Relaxed surfaces of In4Li4Mg3Zn9S20 (P1)

Miller indices refer to the conventional cell with roughly a = 10.3 Å, b = 10.3 Å, c = 10.3 Å, alpha = 106.6°, beta = 106.6°, gamma = 115.3°. A slab's termination, or an adsorbate's site, needn't be the most stable one. Unless it was free, the lattice is the bulk crystal's, which may come from another functional.

A (1-12) slab (12 In, 12 Li, 9 Mg, 60 S and 27 Zn atoms), relaxed in r2SCAN+rVV10 with the first 40 atoms held:
120
Lattice="11.0438 0 0 -5.5142 19.4732 0 0 0 24.3069" pbc="T T F"
S 2.725 5.85 11.138
Zn -1.317 7.761 11.131
S 2.806 9.64 11.127
S -2.696 9.659 11.15
Zn 4.17 11.545 11.131
S -2.629 13.517 11.123
In 4.006 15.466 11.073
S 2.615 1.773 11.213
Mg 9.753 3.811 11.232
Zn 4.149 7.724 11.234
Zn -1.312 11.559 11.246
Zn -1.293 15.451 11.184
S -2.674 17.358 11.169
S 2.691 17.508 11.223
Li 4.171 19.41 11.206
S 8.265 1.87 11.3
S 8.379 5.836 11.312
S 2.723 13.404 11.256
Li -1.359 19.377 11.252
In 3.997 3.779 11.365
Li 1.387 5.73 13.143
S 5.44 7.612 13.132
S 0.002 7.679 13.071
Mg 6.848 9.556 13.089
Mg 1.39 9.689 13.111
S 5.424 11.535 13.118
S -0.019 11.636 13.147
In 7.025 13.367 13.118
Zn 1.322 13.507 13.144
S 0.062 15.476 13.093
Zn 1.345 17.435 13.142
Zn 6.876 1.748 13.187
Zn 1.361 1.896 13.215
S 5.566 3.707 13.234
S 0.053 3.783 13.226
Li 6.859 5.72 13.184
S 5.526 15.474 13.165
In -4.005 17.58 13.194
S 0.04 19.342 13.172
S 5.502 19.468 13.206
S 8.299 5.658 7.147
S -2.772 13.641 7.073
S 2.686 13.653 7.074
S 2.614 1.687 7.243
S 8.401 1.844 7.205
S 2.571 5.88 7.159
S 2.537 9.67 7.162
S -2.739 17.391 7.155
S 2.784 17.514 7.15
S 8.112 9.609 7.259
Li -1.457 7.747 7.412
Li 3.911 7.87 7.469
In 3.577 3.833 7.634
Mg 3.754 11.625 7.633
Zn 3.724 15.49 7.607
Zn 9.412 3.822 7.769
In -1.725 11.607 7.775
Zn -1.672 15.466 7.766
Zn -1.726 19.257 7.769
Zn 3.916 19.308 7.792
Zn 1.457 9.576 9.128
Li 1.418 13.53 9.088
Li 6.895 13.526 9.115
S 5.486 15.47 9.125
Mg 1.38 17.368 9.128
In 7.002 1.786 9.215
S 0.117 3.842 9.214
Zn 1.38 5.901 9.184
In 7.124 6.042 9.218
Zn 6.901 9.73 9.237
Mg -4.117 17.413 9.163
S -0.04 19.37 9.247
Zn 1.303 1.834 9.251
S 5.516 3.868 9.252
S 0.026 7.718 9.274
S 5.49 7.822 9.292
S 5.54 11.594 9.288
S -0.018 15.431 9.272
S -5.473 19.419 9.286
S 0.089 11.537 9.381
S 2.847 1.805 15.009
S 8.32 1.783 15.034
S 2.959 5.682 14.955
In -1.527 7.655 14.987
S 2.912 9.544 15.034
Zn 9.681 3.632 15.062
S 8.287 5.556 15.143
Zn 4.282 7.634 15.121
S 8.234 9.707 15.136
S 2.675 13.393 15.069
S 2.694 17.507 15.06
Zn 4.214 3.662 15.181
Li -1.325 11.64 15.209
S -2.778 13.524 15.213
Mg -1.264 15.511 15.213
S -2.686 17.498 15.223
Zn -1.183 19.334 15.179
Zn 4.202 19.303 15.221
Li 4.231 11.574 15.26
In 3.994 15.47 15.348
In 1.132 5.555 16.463
Zn 6.494 5.722 16.555
Zn 6.485 9.635 16.623
In 1.173 9.767 16.638
Zn 1.014 13.562 16.635
Mg 1.115 1.599 16.658
Mg 6.581 1.777 16.729
Zn 6.477 13.375 16.669
Li -4.377 17.392 16.977
Li 1.103 17.443 16.957
S -0.13 3.662 17.124
S 5.428 3.844 17.115
S -0.05 7.626 17.122
S 5.484 7.654 17.082
S 5.487 15.324 17.216
S -0.007 15.392 17.221
S 5.292 19.279 17.191
S -0.197 19.376 17.202
S 5.495 11.484 17.277
S -0.019 11.637 17.354

A (1-12) slab (12 In, 12 Li, 9 Mg, 60 S and 27 Zn atoms), relaxed in r2SCAN+rVV10 with the first 40 atoms held:
120
Lattice="11.0438 0 0 -5.5142 19.4732 0 0 0 24.3421" pbc="T T F"
In 7.02 1.721 11.12
Zn 1.317 1.861 11.146
S 0.057 3.83 11.094
Zn 1.339 5.789 11.144
Li 6.912 13.557 11.145
S -0.08 15.439 11.134
S 5.526 15.506 11.073
Mg 1.328 17.383 11.091
Mg -4.129 17.517 11.113
S -0.095 19.362 11.12
S 5.505 19.464 11.149
S 5.521 3.828 11.167
In 7.033 5.934 11.196
S 0.034 7.696 11.174
S 5.497 7.822 11.208
Zn 1.357 9.575 11.189
Zn 6.885 9.723 11.217
S 0.047 11.534 11.236
S 5.577 11.61 11.227
Li 1.339 13.548 11.186
S 2.725 5.85 13.042
Zn -1.317 7.761 13.036
S 2.806 9.64 13.031
Zn 4.17 11.545 13.036
S -2.629 13.517 13.027
In 4.006 15.466 12.977
S 2.615 1.773 13.118
Mg 9.753 3.811 13.137
Zn 4.149 7.724 13.138
S -2.696 9.659 13.054
Zn -1.293 15.451 13.089
S -2.674 17.358 13.073
S 2.691 17.508 13.127
Li 4.171 19.41 13.11
S 8.265 1.87 13.204
S 8.379 5.836 13.216
Zn -1.312 11.559 13.151
S 2.723 13.404 13.16
Li -1.359 19.377 13.156
In 3.997 3.779 13.27
S -0.172 7.737 6.957
S 5.478 7.842 7.046
S -0.207 3.769 7.106
S 5.457 3.829 7.055
S 5.56 11.668 7.145
S 5.4 19.287 7.137
S -0.083 11.669 7.203
S 5.508 15.498 7.208
S -0.087 15.696 7.209
S -0.095 19.389 7.151
Li 6.753 1.84 7.334
Li 1.055 1.809 7.392
Mg 6.625 5.847 7.486
Mg 0.965 5.699 7.57
In 1.109 9.528 7.712
Zn 6.5 9.679 7.658
Zn 6.546 13.588 7.725
Zn -4.522 17.486 7.686
In 1.096 13.747 7.839
Zn 1.088 17.656 7.76
In 4.031 3.782 8.976
Zn -1.321 19.447 9.049
S 8.395 1.844 9.123
Zn 9.8 3.729 9.106
Li 4.256 7.705 9.082
Zn 4.212 15.634 9.089
S -2.724 17.498 9.135
Zn 4.331 19.448 9.118
S 2.692 1.763 9.235
S 8.368 5.681 9.165
S 2.714 5.861 9.225
Li -1.356 7.662 9.169
S 8.183 9.568 9.233
Mg 4.282 11.624 9.191
S -2.741 13.71 9.172
Zn -1.388 15.642 9.22
S 2.835 17.49 9.193
S 2.827 9.666 9.339
In -1.538 11.597 9.362
S 2.915 13.655 9.357
S 0.048 7.653 14.92
S 5.437 7.592 15.025
S 5.43 11.537 15.035
S 0.123 15.462 14.978
Zn 1.314 17.467 15.032
S 0.07 19.38 15.048
Zn 6.889 1.827 15.131
S 0.063 3.776 15.128
Mg 6.855 9.535 15.076
S -0.025 11.607 15.052
In 7.129 13.261 15.105
Zn 1.358 13.405 15.088
S 5.544 15.446 15.076
In -4.008 17.545 15.115
S -5.5 19.467 15.069
Zn 1.406 1.927 15.172
S 5.533 3.719 15.175
Li 1.457 5.729 15.243
Li 6.859 5.715 15.232
Mg 1.463 9.665 15.15
Zn 9.304 0.021 16.47
Zn 3.902 0.05 16.513
Zn 9.368 3.739 16.54
In -1.717 7.58 16.581
Zn 3.733 7.612 16.582
Zn 3.751 3.833 16.662
In 3.59 15.442 16.665
Mg -1.552 15.46 16.687
Li 3.936 11.424 16.927
Li -1.499 11.505 16.924
S 2.629 17.593 17.045
S 2.719 1.84 17.076
S 8.2 1.85 17.055
S 2.709 9.508 17.145
S 8.178 9.593 17.109
S 2.522 13.422 17.135
S 2.772 5.697 17.232
S -2.814 13.546 17.222
S -2.657 17.545 17.152
S 8.268 5.552 17.254

A (-221) slab (12 In, 12 Li, 9 Mg, 60 S and 27 Zn atoms), relaxed in r2SCAN+rVV10 with the first 40 atoms held:
120
Lattice="11.0438 0 0 5.5177 19.5137 0 0 0 24.3172" pbc="T T F"
S 5.553 0.02 11.12
Li 4.155 1.94 11.137
S 5.418 3.977 11.102
Zn 9.726 5.849 11.108
Zn 4.164 5.963 11.093
S 5.571 7.772 11.14
S 11.084 7.763 11.064
In 9.514 9.633 11.118
Mg 4.226 9.766 11.149
S 11.038 11.736 11.146
S 5.575 11.808 11.148
Zn 4.22 13.716 11.104
In 9.519 13.828 11.118
S 5.433 15.671 11.073
S 11.039 15.733 11.14
Li 9.684 1.987 11.169
S 11.018 3.949 11.203
Zn 15.185 17.57 11.167
Zn 9.719 17.673 11.204
S 16.533 19.501 11.246
In 7.019 3.994 12.933
Zn 6.875 0.023 12.999
S 2.614 1.997 13.005
S 2.717 5.857 12.953
S 13.882 13.75 13.011
Mg 6.841 15.733 13.017
S 8.264 1.912 13.103
Zn 1.316 3.97 13.074
S 8.409 5.991 13.065
Li 12.377 7.832 13.077
Li 6.905 7.874 13.086
Zn 6.857 11.778 13.108
S 8.34 17.673 13.101
S 13.842 17.695 13.082
Zn 6.877 19.51 13.147
S 2.853 9.706 13.174
S 8.243 9.88 13.187
S 8.204 13.698 13.162
Mg 12.427 15.712 13.151
In 12.551 11.727 13.253
S 5.554 15.512 6.957
S 11.131 15.558 7.007
S 5.447 3.934 7.104
S 11.037 4.042 7.148
S 5.702 7.711 7.136
S 11.166 7.761 7.11
S 11.014 11.73 7.079
S 5.629 0.09 7.166
S 5.642 11.735 7.174
S 5.562 19.473 7.195
Li 9.8 9.682 7.337
Li 4.46 9.696 7.367
Zn 10.071 13.712 7.586
Mg 10.04 17.524 7.558
Zn 4.541 1.983 7.681
Zn 4.521 5.939 7.679
Zn 4.565 13.568 7.69
In 15.373 17.335 7.749
In 9.907 2.052 7.773
Zn 9.971 6.053 7.764
In 12.526 11.701 8.93
Zn 12.361 7.868 9.026
S 8.261 13.603 9.046
S 2.773 2.033 9.135
Mg 6.824 4.029 9.069
Zn 6.756 7.839 9.127
S 8.147 9.751 9.115
Zn 6.81 11.68 9.113
Li 6.848 15.527 9.093
Li 12.326 15.578 9.057
Zn 6.765 0.02 9.158
Mg 1.39 4.051 9.22
S 2.797 5.988 9.206
S 2.792 9.672 9.167
S 13.89 13.752 9.191
S 8.121 1.948 9.335
S 8.296 5.937 9.271
S 8.337 17.448 9.268
In 7.022 19.476 9.341
S 13.649 17.623 9.354
S 5.502 3.95 15.042
S 11.012 4.006 15.014
In 4.013 6.047 15.011
Zn 9.75 5.978 14.999
S 10.927 7.926 14.982
S 5.484 7.978 15.023
S 5.527 11.782 14.999
S 5.432 15.722 14.98
S 5.582 19.484 15.035
S 11.09 19.496 14.971
In 3.919 1.749 15.064
Mg 9.701 1.869 15.111
Zn 9.646 9.871 15.103
S 11.031 15.681 15.099
Zn 9.715 17.574 15.079
Zn 15.128 17.693 15.129
Zn 4.14 9.949 15.16
S 11.044 11.748 15.172
Li 4.108 13.731 15.209
Li 9.686 13.739 15.225
Zn 1.683 3.974 16.5
Zn 7.22 11.839 16.48
Zn 12.83 15.691 16.545
Mg 7.252 8.047 16.598
Mg 12.616 8.053 16.628
Zn 12.845 11.887 16.65
In 7.27 15.72 16.559
In 7.405 3.93 16.69
Li 1.514 0.036 16.892
Li 12.573 19.417 16.858
S 8.479 6.023 17.046
S 13.928 17.577 17.03
S 8.493 17.709 17.049
S 2.767 2.131 17.149
S 2.701 5.937 17.08
S 2.89 9.939 17.099
S 8.427 10.002 17.072
S 8.4 1.894 17.201
S 8.27 13.662 17.235
S 13.8 13.777 17.176

A (100) slab (8 In, 8 Li, 6 Mg, 40 S and 18 Zn atoms), relaxed in r2SCAN+rVV10 with the first 39 atoms held:
80
Lattice="10.2936 0 0 3.0169 9.8949 0 0 0 30.6874" pbc="T T F"
S 5.141 6.975 11.501
Li 2.949 5.964 11.573
S 4.429 0.16 11.832
Zn 5.286 9.277 11.985
S 6.56 3.346 12.249
Zn 4.43 2.379 12.43
S 8.953 6.582 12.617
Mg 6.689 5.699 12.905
S 11.026 9.763 12.968
Zn 8.876 8.852 13.19
S 10.292 3.069 13.404
Li 8.11 2.174 13.659
S 2.247 6.059 13.882
Zn 10.32 5.29 14.007
S 4.553 9.407 14.211
In 12.603 8.459 14.287
S 3.785 2.709 14.66
Mg 1.504 1.871 14.846
S 5.908 5.879 15.172
Zn 3.807 4.97 15.277
S 8.157 9.144 15.41
Li 5.964 8.18 15.703
S 7.285 2.425 15.902
Zn 5.135 1.489 16.136
S 9.553 5.402 16.239
Zn 7.317 4.691 16.541
S 11.828 8.725 16.74
In 9.435 7.736 16.941
S 0.857 1.983 17.203
In 8.819 1.327 17.441
S 2.977 5.131 17.469
Li 11.043 4.314 17.809
S 5.358 8.43 18.021
S 4.43 1.588 18.321
In 3.155 7.42 18.275
Zn 2.293 0.801 18.647
S 6.732 4.91 18.805
Mg 4.496 3.909 18.932
S 8.885 7.986 19.307
S 2.125 4.921 7.238
S 4.446 7.978 7.742
Li 10.102 5.21 7.792
S 3.588 1.119 7.9
S 5.84 4.34 8.384
Zn 2.635 6.774 8.37
In 3.469 3.419 8.637
Zn 1.829 0.093 8.734
S 8.35 7.364 8.765
S 7.407 0.81 9.042
In 6.047 6.7 9.156
Li 8.23 9.805 9.302
S 9.624 4.052 9.83
In 7.34 3.036 9.894
S 11.762 7.184 10.254
Zn 9.594 6.343 10.383
Mg 11.781 9.557 10.583
S 0.754 0.578 10.682
S 2.96 3.635 11.101
Zn 11.078 2.873 11.195
Zn 6.698 7.151 19.39
Li 5.903 0.414 19.764
S 8.063 1.461 19.787
S 10.36 4.577 20.086
Zn 8.205 3.737 20.215
S 12.506 7.791 20.518
Zn 10.398 6.825 20.703
S 1.556 1.045 20.895
Zn 1.666 3.298 20.932
Mg 9.529 0.244 21.335
S 3.709 4.232 21.327
S 5.87 7.442 21.643
Zn 6.223 9.653 21.72
Li 3.67 6.599 21.887
In 5.531 2.826 22.205
S 5.253 0.438 22.321
S 7.647 3.862 22.553
Mg 7.688 6.245 22.555
S 9.884 6.905 22.981
Zn 10.263 9.078 23.172
S 8.925 0.434 23.586

A (01-1) slab (8 In, 8 Li, 6 Mg, 40 S and 18 Zn atoms), relaxed in r2SCAN+rVV10 with the first 39 atoms held:
80
Lattice="10.2971 0 0 3.017 9.8924 0 0 0 30.6953" pbc="T T F"
S 9.583 2.567 11.524
Li 7.364 1.63 11.599
S 11.819 5.627 11.795
Zn 9.657 4.877 12.015
S 3.737 8.975 12.273
Mg 11.826 7.938 12.458
S 2.949 2.178 12.702
Zn 0.766 1.355 12.89
S 5.092 5.378 12.898
Zn 2.933 4.464 13.193
S 7.448 8.579 13.451
Li 5.255 7.682 13.628
S 6.606 1.722 13.889
Zn 4.401 0.92 14.041
S 8.925 5.122 14.232
In 6.693 4.134 14.256
Zn 8.865 7.403 14.825
S 11.064 8.217 14.756
S 10.228 1.525 15.027
Zn 8.138 0.604 15.286
S 2.216 4.801 15.409
Li 10.327 3.803 15.653
S 4.384 7.861 15.853
Zn 2.209 7.033 16.174
S 3.696 1.072 16.273
Mg 1.375 0.315 16.516
S 5.935 4.347 16.732
In 3.53 3.413 16.917
S 8.226 7.532 17.079
In 5.922 6.836 17.434
S 7.434 0.732 17.531
Li 8.199 9.825 17.79
S 9.766 3.993 17.995
In 7.549 3.043 18.287
S 11.914 7.234 18.38
Mg 9.692 6.352 18.642
S 0.747 0.496 18.881
Zn 11.908 9.454 18.963
S 2.917 3.665 19.263
S 6.42 0.554 7.248
Li 4.068 0.809 7.71
S 8.843 3.484 7.664
S 11.053 6.689 7.872
Zn 6.995 2.398 8.359
S 13.257 9.828 8.401
S 2.426 2.98 8.64
Mg 9.097 5.659 8.591
In 10.86 8.966 8.604
In 10.449 2.304 9.144
S 4.577 6.274 9.166
Li 2.33 5.406 9.258
S 6.749 9.53 9.793
In 4.47 8.549 9.924
S 5.949 2.934 10.28
Mg 3.712 2.019 10.401
Zn 5.906 5.204 10.626
S 8.098 6.068 10.742
S 10.302 9.214 11.052
Zn 8.167 8.365 11.207
Zn 11.072 2.75 19.415
Li 3.035 5.97 19.787
S 5.228 6.953 19.815
S 4.463 0.147 20.063
Zn 5.326 9.238 20.243
S 6.676 3.507 20.544
Mg 4.49 2.473 20.718
S 8.887 6.535 20.988
Zn 9.063 8.775 20.958
Zn 6.594 5.764 21.317
S 11.079 9.801 21.254
S 10.321 3.054 21.691
Zn 10.588 5.283 21.774
Li 8.107 2.255 21.889
In 2.652 8.46 22.096
S 2.322 6.07 22.312
Zn 1.759 1.905 22.518
S 4.751 9.512 22.567
S 3.796 2.603 23.059
Zn 4.223 4.795 23.101
S 6.019 5.936 23.456

A (01-1) slab (8 In, 8 Li, 6 Mg, 40 S and 18 Zn atoms), relaxed in r2SCAN+rVV10 with the first 39 atoms held:
80
Lattice="10.2971 0 0 3.017 9.8924 0 0 0 30.6953" pbc="T T F"
S 9.583 2.567 11.524
Li 7.364 1.63 11.599
S 11.819 5.627 11.795
Zn 9.657 4.877 12.015
S 3.737 8.975 12.273
Mg 11.826 7.938 12.458
S 2.949 2.178 12.702
Zn 0.766 1.355 12.89
S 5.092 5.378 12.898
Zn 2.933 4.464 13.193
S 7.448 8.579 13.451
Li 5.255 7.682 13.628
S 6.606 1.722 13.889
Zn 4.401 0.92 14.041
S 8.925 5.122 14.232
In 6.693 4.134 14.256
Zn 8.865 7.403 14.825
S 11.064 8.217 14.756
S 10.228 1.525 15.027
Zn 8.138 0.604 15.286
S 2.216 4.801 15.409
Li 10.327 3.803 15.653
S 4.384 7.861 15.853
Zn 2.209 7.033 16.174
S 3.696 1.072 16.273
Mg 1.375 0.315 16.516
S 5.935 4.347 16.732
In 3.53 3.413 16.917
S 8.226 7.532 17.079
In 5.922 6.836 17.434
S 7.434 0.732 17.531
Li 8.199 9.825 17.79
S 9.766 3.993 17.995
In 7.549 3.043 18.287
S 11.914 7.234 18.38
Mg 9.692 6.352 18.642
S 0.747 0.496 18.881
Zn 11.908 9.454 18.963
S 2.917 3.665 19.263
S 6.4 0.55 7.268
Li 4.021 0.836 7.706
S 8.841 3.482 7.66
S 11.051 6.689 7.869
Zn 6.994 2.399 8.361
S 13.257 9.83 8.395
S 2.425 2.974 8.641
Mg 9.096 5.658 8.59
In 10.865 8.964 8.609
In 10.446 2.304 9.146
S 4.577 6.277 9.166
Li 2.334 5.405 9.258
S 6.749 9.529 9.788
In 4.47 8.552 9.925
S 5.949 2.938 10.28
Mg 3.715 2.017 10.405
Zn 5.904 5.208 10.629
S 8.098 6.068 10.739
S 10.301 9.214 11.05
Zn 8.164 8.365 11.209
Zn 11.072 2.749 19.418
Li 3.034 5.976 19.793
S 5.23 6.949 19.811
S 4.456 0.146 20.058
Zn 5.318 9.232 20.245
S 6.675 3.51 20.541
Mg 4.49 2.47 20.717
S 8.889 6.537 20.987
Zn 9.058 8.779 20.956
S 11.073 9.807 21.248
Zn 6.596 5.766 21.317
S 10.321 3.052 21.692
Zn 10.587 5.281 21.773
Li 8.102 2.257 21.887
In 2.622 8.476 22.178
S 2.321 6.066 22.307
Zn 1.764 1.905 22.517
S 4.756 9.513 22.566
S 3.8 2.603 23.057
Zn 4.218 4.797 23.099
S 6.017 5.935 23.454

A (10-1) slab (8 In, 8 Li, 6 Mg, 40 S and 18 Zn atoms), relaxed in r2SCAN+rVV10 with the first 39 atoms held:
80
Lattice="10.2971 0 0 -2.9088 9.9272 0 0 0 30.6414" pbc="T T F"
S 4.526 2.84 11.353
Zn 6.748 9.731 11.716
S 8.136 1.589 11.91
Zn 0.025 8.523 12.03
S 1.522 0.404 12.216
In 3.784 7.456 12.349
S 2.183 9.277 12.624
Li 7.419 6.112 12.854
In 0.621 4.845 13.236
S 6.016 8.028 13.156
S -0.693 6.871 13.546
In 4.641 3.502 13.692
S 3.026 5.52 13.907
Zn 8.158 2.317 14.14
S 6.858 4.275 14.317
Mg 1.529 1.143 14.504
S 0.009 3.039 14.752
Li 5.255 0.029 14.943
S 3.737 1.876 15.261
Zn 5.957 8.808 15.38
S 7.448 0.676 15.589
Zn -0.7 7.481 15.825
S -2.142 9.318 16.017
S 1.475 8.21 16.334
In 3.013 6.325 16.364
Mg 6.784 5.054 16.637
S 5.317 7.009 16.744
Li 0.084 3.855 17
S -1.292 5.763 17.222
Zn 3.783 2.63 17.491
S 2.302 4.44 17.735
Zn 7.418 1.433 17.772
S 5.966 3.246 18.069
Zn 0.858 0.223 18.205
S 9.623 2.006 18.353
Mg 1.483 8.968 18.65
S 2.948 0.951 18.825
Li 5.29 7.698 19.044
S 3.804 9.592 19.143
S 1.444 5.257 7.231
Zn 2.968 3.775 7.612
S 5.2 3.989 7.72
S 8.674 2.859 8.052
Zn 6.481 2.231 8.176
S 2.304 1.581 8.324
In -0.058 1.112 8.516
Li 4.406 8.172 8.766
Mg 0.785 9.688 8.927
S 6.004 0.205 8.995
Zn 1.449 5.732 9.402
S 6.62 8.879 9.418
Zn 8.128 7.213 9.78
S 0.031 7.635 9.829
Zn 5.132 4.66 9.959
S 3.624 6.43 10.118
Mg 8.741 3.498 10.466
S 7.247 5.364 10.608
Li 2.269 2.233 10.871
S 0.756 4.069 10.893
Zn 5.993 0.998 11.272
Zn -1.364 6.538 19.443
S 7.53 8.375 19.562
Zn 2.319 5.223 20.041
S 0.832 7.087 20.058
Zn 5.92 4.027 20.307
S 4.507 5.878 20.324
In -0.517 2.887 20.675
S 8.138 4.766 20.729
Li 3.052 1.765 21.258
In 6.648 0.59 21.493
S 1.601 3.664 21.496
S 5.286 2.537 21.879
Zn 0.963 8.387 21.934
In 7.616 9.035 21.997
S 8.976 1.117 22.244
Mg 4.628 7.042 22.389
S -0.516 9.829 22.696
Li 7.677 5.319 22.941
S 2.97 8.652 22.945
S 6.694 7.322 23.473

A (010) slab (8 In, 8 Li, 6 Mg, 40 S and 18 Zn atoms), relaxed in r2SCAN+rVV10 with the first 38 atoms held:
80
Lattice="10.2936 0 0 -2.9039 9.9262 0 0 0 30.5441" pbc="T T F"
Zn 6.754 9.774 11.722
S 8.201 1.677 11.9
Zn 0.051 8.536 12.041
S 1.525 0.408 12.283
In 3.778 7.407 12.327
S 2.201 9.228 12.674
Li 7.433 6.076 12.885
S 6.022 7.999 13.071
In 0.61 4.8 13.206
S -0.668 6.856 13.522
In 4.624 3.516 13.688
S 3.003 5.518 13.916
Zn 8.165 2.358 14.153
S 6.827 4.291 14.385
Zn 1.526 1.149 14.458
S 0.061 2.976 14.733
Li 5.206 0.015 14.973
S 3.656 1.839 15.16
Mg 5.99 8.787 15.384
S 7.388 0.725 15.575
Zn -0.673 7.503 15.786
S -2.022 9.408 15.976
In 3.011 6.329 16.379
S 1.477 8.219 16.433
Zn 6.779 5.034 16.615
S 5.342 6.893 16.791
Li 0.045 3.859 16.957
S -1.378 5.744 17.087
Mg 3.785 2.607 17.479
Zn 7.416 1.463 17.754
S 2.237 4.483 17.755
S 6.049 3.337 18.052
Zn 0.903 0.23 18.197
S 9.637 1.996 18.323
Zn 1.509 8.952 18.669
S 3.005 0.824 18.892
Li 5.235 7.689 19.064
S 3.745 9.599 19.091
S 1.356 5.354 7.19
Mg 2.945 3.743 7.516
S 5.293 4.084 7.655
Zn 6.497 2.291 8.127
S 8.699 2.9 8.131
S 2.31 1.483 8.343
In -0.074 1.127 8.587
Li 4.329 8.204 8.709
S 5.907 0.239 8.839
Zn 0.804 9.731 8.904
Zn 1.471 5.803 9.349
S 6.554 8.91 9.408
Mg 8.178 7.151 9.623
S 0.158 7.784 9.803
Zn 5.21 4.669 9.919
S 3.667 6.424 10.078
Zn 8.779 3.477 10.488
S 7.325 5.241 10.654
S 0.709 4.105 10.828
Li 2.231 2.235 10.918
Mg 5.98 1.007 11.225
S 4.471 2.906 11.277
Mg -1.377 6.51 19.418
S 7.455 8.419 19.524
S 0.912 7.137 20
Zn 2.32 5.237 20.063
Zn 5.964 4.048 20.282
S 4.504 5.878 20.377
In -0.514 2.843 20.677
S 8.153 4.716 20.837
Li 3.06 1.707 21.328
In 6.663 0.581 21.459
S 1.619 3.62 21.455
S 5.326 2.558 21.881
Zn 0.985 8.367 21.916
In 7.591 8.959 21.981
S 8.982 1.069 22.238
Zn 4.629 7.152 22.236
S -0.538 9.727 22.737
Li 6.969 4.898 22.882
S 3.025 8.606 22.886
S 6.557 7.208 23.355
